Relaxed surfaces of Th2NbGe2N7 (P-421m)

Miller indices refer to the conventional cell with roughly a = 8.2 Å, c = 5.3 Å. A slab's termination, or an adsorbate's site, needn't be the most stable one. Unless it was free, the lattice is the bulk crystal's, which may come from another functional.

A (211) slab (16 Ge, 56 N, 8 Nb and 16 Th atoms), relaxed in r2SCAN with the first 37 atoms held:
96
Lattice="9.6733 0 0 3.9043 12 0 0 0 27.1837" pbc="T T F"
N 5.718 2.507 11.595
N 12.473 9.145 11.582
N 3.312 4.462 11.842
N 10.601 6.391 12.066
N 5.007 10.753 12.108
Ge 1.581 0.5 12.177
Th 3.552 6.887 12.257
N 3.403 0.254 12.538
Ge 4.726 3.624 12.607
N 9.469 9.314 12.638
Th 7.651 1.39 12.718
Nb 7.299 5.423 12.722
Th 6.997 9.4 12.675
Ge 3.593 10.065 13.01
Ge 9.622 7.504 13.096
N 0.602 1.623 13.195
Th 1.322 4.016 13.239
N 8.522 4.061 13.321
N 5.519 5.127 13.397
N 7.8 7.166 13.372
N 4.469 8.602 13.787
N 12.274 11.171 14.034
N 3.849 2.979 14.132
Nb 3.904 1.055 14.216
N 5.684 0.409 14.571
N 2.834 5.771 14.583
N 10.1 7.726 14.831
N 7.891 2.016 15.097
N 7.716 9.655 15.055
Ge 8.369 3.763 15.165
Th 10.341 10.15 15.246
N 10.192 3.518 15.526
N 2.681 0.578 15.626
Ge 11.514 6.888 15.595
Th 9.881 0.664 15.663
Th 4.766 4.653 15.706
Nb 4.414 8.687 15.711
N 10.324 2.408 6.253
N 10.245 2.259 7.343
Nb 3.884 6.637 8.198
N 4.136 8.393 8.377
N 6.09 1.302 8.775
N 5.437 5.77 8.832
N 7.913 7.419 8.93
N 13.092 11.96 8.945
N 3.96 3.019 9.332
Ge 8.35 9.101 9.301
Ge 7.542 0.527 9.513
Th 6.219 3.498 9.486
N 2.578 6.039 9.509
Nb 10.016 1.905 9.601
N 10.119 8.863 9.61
Th 4.729 10.133 9.771
N 7.288 10.419 9.835
N 10.612 3.833 9.901
Th 9.857 6.193 9.916
Ge 6.497 6.817 9.935
Ge 2.785 4.19 10.029
Th 4.264 0.782 10.233
N 1.775 0.966 10.388
N 8.334 2.091 10.476
N 7.492 5.399 10.761
N 10.678 11.71 11.029
N 5.63 7.936 11.099
Nb 10.69 9.79 11.203
Ge 6.492 1.329 15.997
N 7.407 4.883 16.179
N 5.575 7.243 16.241
N 12.238 8.517 16.235
Ge 6.757 10.714 16.153
N 4.899 10.458 16.314
Th 8.096 7.389 16.376
N 11.323 11.906 16.727
N 5.36 2.488 16.821
Nb 10.76 4.301 17.246
N 10.825 6.265 17.209
N 9.642 9.209 17.428
N 2.836 3.623 17.8
Th 3.554 1.313 17.892
N 0.904 0.875 17.978
N 7.067 10.797 17.951
N 4.968 5.259 18.189
Ge 5.565 7.035 18.169
Th 7.249 4.224 18.427
N 7.362 6.679 18.43
Th 11.538 8.383 18.487
N 9.551 3.867 18.594
Nb 7.2 0.106 18.672
N 4.378 8.346 18.689
Th 4.81 10.611 18.834
Ge 8.635 10.151 18.894
N 5.303 0.056 18.96
Ge 3.378 4.958 19.044
N 7.812 1.88 19.112
N 12.18 10.523 19.197
Ge 9.725 2.045 19.378

A (100) slab (8 Ge, 28 N, 4 Nb and 8 Th atoms), relaxed in r2SCAN:
48
Lattice="5.2823 0 0 0 8.1037 0 0 0 30.499" pbc="T T F"
N 4.573 5.096 7.715
Th 3.062 6.634 8.244
N 3.788 0.801 8.273
Ge 0.192 1.218 8.332
N 1.163 2.673 8.575
Nb 0.126 4.23 9.108
N 1.267 8.081 9.079
N 1.527 5.421 9.822
N 4.022 6.676 10.335
Ge 0.517 6.936 10.284
Th 2.713 1.585 10.402
N 4.16 3.571 10.544
Th 2.801 5.326 11.915
N 1.383 7.398 11.851
Ge 5.136 2.952 12.041
N 1.664 3.016 12.079
N 4.318 1.287 12.18
Nb 0.087 8.084 13.101
N 4.298 3.873 13.379
N 4.205 6.685 13.811
Ge 5.113 5.148 14.403
N 1.117 0.796 14.509
N 1.634 5.168 14.471
Th 2.518 2.798 14.636
Th 2.765 6.849 15.863
N 3.649 1.116 16.027
N 4.166 4.848 15.99
Ge 0.17 1.097 16.096
N 1.077 2.633 16.688
N 0.985 7.925 17.12
Nb 5.195 4.032 17.398
N 0.964 5.339 18.319
N 3.618 7.067 18.42
Ge 0.146 7.004 18.458
Th 2.481 1.274 18.584
N 3.899 3.346 18.648
N 1.122 7.622 19.955
Th 2.569 5.637 20.097
N 1.261 2.624 20.164
Ge 4.766 2.884 20.215
N 3.755 1.369 20.677
Nb 5.157 0.178 21.391
N 4.015 4.029 21.42
N 4.12 6.725 21.924
N 1.494 4.853 22.226
Ge 5.09 5.269 22.167
Th 2.22 2.582 22.255
N 0.709 1.045 22.784

A (111) slab (12 Ge, 42 N, 6 Nb and 12 Th atoms), relaxed in r2SCAN with the first 29 atoms held:
72
Lattice="9.6733 0 0 2.8845 9.2332 0 0 0 27.2716" pbc="T T F"
Ge 3.083 0.693 11.694
Ge 7.86 7.353 11.694
N 2.324 5.265 11.793
N 3.959 2.328 11.956
N 9.682 7.702 11.956
Th 4.256 6.686 12.494
N 9.59 3.495 12.66
N 6.881 6.619 13.021
N 4.975 9.211 13.021
Ge 11.005 4.535 13.112
N 7.206 1.742 13.496
Th 9.831 1.335 13.837
Nb 3.904 2.871 13.804
Th 7.601 4.369 13.837
Nb 10.183 7.487 13.804
N 5.128 4.353 13.93
N 11.963 8.213 13.93
N 2.124 3.369 14.346
N 10.128 5.639 14.346
Ge 6.228 1.023 14.831
N 4.497 6.863 14.948
N 4.406 1.432 14.983
Th 6.487 8.326 15.046
N 8.959 8.395 14.983
Ge 4.975 5.232 15.578
Ge 3.083 7.805 15.578
N 9.112 3.144 15.677
N 1.075 0.207 15.84
N 6.797 5.581 15.84
N 6.972 3.704 6.675
Ge 7.555 0.274 7.606
N 6.91 4.137 7.694
N 9.278 0.24 8.251
N 5.758 6.721 8.401
N 2.68 5.476 8.76
Th 7.102 8.455 8.863
N 9.4 8.998 9.11
Ge 4.152 6.405 9.201
Nb 6.629 5.051 9.721
Nb 0.524 0.294 9.846
N 10.288 4.06 9.85
N 2.443 0.988 9.85
Th 10.618 6.42 9.995
Th 2.86 3.58 10.09
N 7.985 6.439 10.056
N 3.481 7.664 10.429
N 7.312 3.432 10.606
N 4.941 5.183 10.561
Ge 9.144 3.155 10.896
N 9.096 1.26 11.14
N 7.415 9.001 11.103
Th 6.679 1.074 11.24
N 6.637 1.36 16.529
Th 10.994 4.439 16.636
N 3.958 4.498 16.865
N 11.721 7.087 16.855
Ge 8.067 2.382 17.09
N 7.332 8.893 17.329
Th 4.466 2.196 17.432
Th 9.764 8.348 17.423
N 2.181 2.362 17.615
Nb 1.003 0.818 17.71
Nb 7.338 5.319 17.735
N 9.225 5.93 17.91
N 8.784 0.971 18.062
N 6.981 3.498 18.104
Th 3.779 6.352 18.548
N 6.145 6.36 18.795
N 4.559 8.587 18.759
Ge 6.445 8.263 18.979
N 2.004 5.148 19.057
Ge 10.056 5.591 19.701

A (201) slab (16 Ge, 56 N, 8 Nb and 16 Th atoms), relaxed in r2SCAN with the first 40 atoms held:
96
Lattice="8.1037 0 0 0 13.3147 0 0 0 28.989" pbc="T T F"
Ge 6.974 6.785 12.13
N 4.052 11.713 12.226
Th 5.383 9.632 12.308
Th 6.772 3.047 12.364
N 0.698 1.017 12.519
N 1.362 11.22 12.728
N 1.138 3.973 12.83
N 5.189 1.202 12.944
Nb 4.052 5.917 12.887
Nb 0 12.574 12.887
N 5.414 7.27 13.046
N 4.749 4.159 13.255
Th 2.721 2.129 13.41
N 0 6.778 13.548
Th 1.331 8.859 13.466
Ge 2.923 11.705 13.644
Ge 1.129 5.41 13.922
N 2.69 6.421 14.153
N 6.966 9.549 14.24
N 3.354 10.008 14.309
N 7.406 12.674 14.68
N 2.914 13.132 14.749
N 6.742 2.946 14.836
Ge 5.181 3.957 15.067
Ge 6.974 10.976 15.345
N 4.052 2.589 15.441
Th 5.383 0.508 15.523
Th 6.772 7.238 15.579
N 0.698 5.208 15.734
N 1.362 2.097 15.943
N 1.138 8.165 16.045
Nb 0 3.45 16.102
Nb 4.052 10.108 16.102
N 5.189 5.394 16.159
N 5.414 11.461 16.261
N 4.749 8.35 16.47
Th 2.721 6.32 16.625
Th 1.331 13.05 16.681
N 0 10.969 16.763
Ge 2.923 2.582 16.859
N 5.496 1.952 7.91
N 7.468 4.499 8.476
N 6.691 7.811 8.475
Ge 6.827 2.84 8.811
N 4.032 7.481 8.928
Ge 5.222 8.778 8.872
Th 5.654 5.552 9.313
N 0.554 10.227 9.33
Th 6.998 11.977 9.425
Nb 4.441 1.872 9.564
Nb 0.012 8.407 9.632
N 1.244 6.926 9.716
N 5.12 10.36 9.675
N 0.994 12.833 9.969
N 5.088 0.098 10.071
N 7.908 2.384 10.235
N 5.376 3.307 10.321
Th 1.141 4.581 10.25
Ge 2.883 7.443 10.341
Th 2.501 11.066 10.352
N 2.61 2.259 10.467
Ge 1.125 1.2 10.623
N 3.44 5.795 11.048
N 7.076 5.324 11.129
N 7.33 8.48 11.43
N 2.833 8.915 11.473
N 6.694 11.901 11.739
Ge 5.177 13.086 11.855
Ge 1.125 9.596 17.134
N 2.642 10.781 17.25
N 6.885 0.452 17.516
N 3.278 0.887 17.559
N 7.492 3.572 17.941
N 3.024 4.043 17.86
Ge 5.177 8.167 18.366
N 6.662 7.108 18.522
Ge 6.935 1.924 18.648
Th 6.553 11.615 18.637
Th 5.193 4.786 18.739
N 1.324 6.06 18.668
N 3.856 6.983 18.754
N 1.036 9.269 18.918
N 5.046 9.848 19.02
N 5.296 2.441 19.273
N 1.068 12.322 19.314
Nb 4.063 0.96 19.357
Nb 0.389 7.495 19.425
Th 2.947 10.705 19.564
Th 1.602 3.815 19.676
N 4.606 12.455 19.659
Ge 1.17 0.589 20.117
N 8.084 1.886 20.061
Ge 2.775 6.527 20.178
N 2.639 1.556 20.514
N 3.416 4.868 20.513
N 1.444 7.415 21.08

A (201) slab (32 Ge, 112 N, 16 Nb and 32 Th atoms), relaxed in r2SCAN with the first 72 atoms held:
192
Lattice="15.5869 0 0 7.1606 13.8448 0 0 0 28.6358" pbc="T T F"
N 9.025 4.676 12.079
N 20.399 11.599 12.079
N 6.712 2.491 12.288
N 18.086 9.414 12.288
Nb 7.161 4.358 12.447
Nb 14.954 4.358 12.447
N 11.779 5.837 12.39
Nb 10.741 11.281 12.447
Nb 18.534 11.281 12.447
N 7.566 12.76 12.39
N 11.519 0.935 12.504
N 7.305 7.858 12.504
N 16.818 3.899 12.606
N 12.605 10.821 12.606
N 13.815 2.848 12.815
N 9.602 9.771 12.815
Th 4.679 1.289 13.026
Th 11.026 3.526 12.97
Th 16.053 8.212 13.026
Th 6.813 10.449 12.97
N 2.209 1.345 13.107
N 13.583 8.267 13.107
Ge 7.938 1.41 13.204
Ge 19.312 8.333 13.204
Ge 13.002 6.591 13.482
Ge 8.789 13.514 13.482
N 14.677 5.784 13.713
N 10.464 12.706 13.713
N 3.986 3.757 13.8
N 15.359 10.68 13.8
N 6.712 0.159 13.869
N 18.086 7.081 13.869
N 6.884 5.006 14.24
N 18.257 11.928 14.24
N 9.153 2.159 14.309
N 4.94 9.081 14.309
N 13.815 0.516 14.396
N 9.602 7.438 14.396
Ge 13.867 2.375 14.627
Ge 9.654 9.297 14.627
Ge 5.209 4.492 14.905
Ge 16.583 11.415 14.905
N 12.112 2.628 15.001
N 7.899 9.551 15.001
Th 11.026 0.409 15.083
Th 1.911 2.721 15.139
Th 6.813 7.331 15.083
Th 13.284 9.644 15.139
N 12.605 6.855 15.294
N 8.392 13.778 15.294
N 10.293 4.67 15.503
N 6.08 11.593 15.503
N 3.986 1.094 15.605
N 15.359 8.016 15.605
N 15.099 3.115 15.719
Nb 10.741 6.537 15.662
Nb 18.534 6.537 15.662
N 10.886 10.037 15.719
Nb 14.321 13.46 15.662
Nb 22.115 13.46 15.662
N 4.812 6.078 15.821
N 16.185 13 15.821
N 17.396 5.028 16.03
N 13.182 11.95 16.03
Th 8.26 3.468 16.241
Th 14.607 5.705 16.185
Th 19.633 10.391 16.241
Th 10.394 12.628 16.185
N 5.79 3.524 16.322
N 17.163 10.446 16.322
Ge 11.519 3.589 16.419
Ge 7.305 10.512 16.419
N 11.26 7.629 8.025
N 2.193 3.067 8.082
Ge 9.49 6.96 8.216
N 12.814 3.981 8.368
Ge 17.943 4.816 8.44
N 16.25 5.33 8.423
Ge 14.015 11.611 8.489
N 12.25 11.818 8.637
Ge 12.971 0.132 8.686
N 5.341 2.678 8.842
N 16.828 9.534 8.904
Th 10.975 9.656 8.899
Th 15.06 3.232 8.96
Th 6.001 4.979 8.976
Th 17.412 11.89 9.011
Nb 11.813 2.571 9.126
N 3.05 0.274 9.21
Nb 3.521 2.16 9.179
N 3.669 5.733 9.214
Nb 15.027 9.224 9.236
N 15.126 12.839 9.211
N 14.411 7.432 9.255
Nb 7.353 9.048 9.348
N 10.984 0.338 9.413
N 7.876 3.648 9.486
N 6.144 7.484 9.489
N 19.334 10.592 9.502
Th 12.33 6.185 9.585
N 13.377 1.776 9.812
N 9.969 5.99 9.804
N 9.091 8.614 9.759
N 21.314 13.056 9.789
Th 7.104 1.422 9.887
Ge 15.705 6.278 9.877
Th 18.659 8.303 9.902
Ge 11.505 12.986 9.86
Th 8.196 12.988 10.115
Ge 20.799 11.349 10.248
Ge 9.331 4.375 10.267
N 6.91 10.604 10.423
N 10.827 3.302 10.543
N 16.021 1.551 10.574
N 14.622 4.892 10.592
N 10.272 11.752 10.611
N 11.787 8.485 10.686
N 3.317 2.868 11.01
N 16.917 6.993 11.04
N 14.668 9.893 10.986
N 12.679 13.821 11.036
Ge 10.373 0.284 11.257
N 5.882 5.264 11.271
Ge 6.084 7.176 11.34
N 17.241 12.202 11.295
N 8.579 0.605 11.639
Ge 1.666 2.315 11.676
N 4.314 7.431 11.736
Ge 13.036 9.258 11.712
Th 9.681 7.4 11.918
Th 13.814 0.559 11.97
Th 3.252 5.122 11.972
Th 14.612 12.151 11.992
Ge 16.559 8.794 16.684
N 6.966 1.121 16.861
N 18.265 8.01 16.874
Ge 5.027 1.88 16.951
N 18.934 12.859 17.039
N 10.258 2.375 17.102
N 7.542 6.021 17.064
N 6.022 9.331 17.114
N 12.798 4.316 17.427
N 8.556 11.25 17.439
N 14.7 0.183 17.468
N 10.506 7.126 17.486
N 1.945 2.722 17.596
Ge 17.485 4.554 17.832
Ge 13.285 11.425 17.877
N 13.365 9.599 17.952
N 15.754 4.856 18.231
Th 5.506 5.252 18.185
Ge 8.827 6.735 18.213
N 11.554 11.811 18.244
Ge 20.175 13.61 18.189
Th 16.94 11.932 18.253
N 9.599 13.654 18.271
Th 10.191 9.801 18.408
Th 14.678 2.642 18.458
N 13.795 6.811 18.479
N 16.234 9.093 18.452
N 3.2 5.49 18.629
N 14.635 12.392 18.611
N 12.615 1.45 18.802
Nb 10.736 1.742 18.901
N 7.524 3.238 18.891
N 8.348 8.367 18.884
Nb 6.44 8.695 18.95
Nb 2.356 1.496 19.039
N 18.802 10.244 18.96
Th 7.276 0.77 19.082
Nb 14.556 8.416 19.096
N 9.5 0.282 19.223
N 5.171 7.283 19.244
Th 11.963 5.329 19.28
Th 18.222 7.73 19.252
Th 7.678 12.527 19.311
N 9.422 5.707 19.601
N 20.742 12.648 19.613
Ge 8.926 4.021 19.668
Ge 15.038 5.701 19.696
Ge 20.26 10.955 19.701
Ge 10.799 12.712 19.711
N 0.697 1.284 19.806
N 10.521 3.263 20.066
N 6.235 10.193 20.132
N 9.524 11.37 20.063
N 13.827 4.428 20.168
N 15.963 7.163 20.268
N 3.444 2.538 20.866
N 13.791 9.315 21.064
N 3.89 2.991 21.762
N 13.457 9.728 22.027
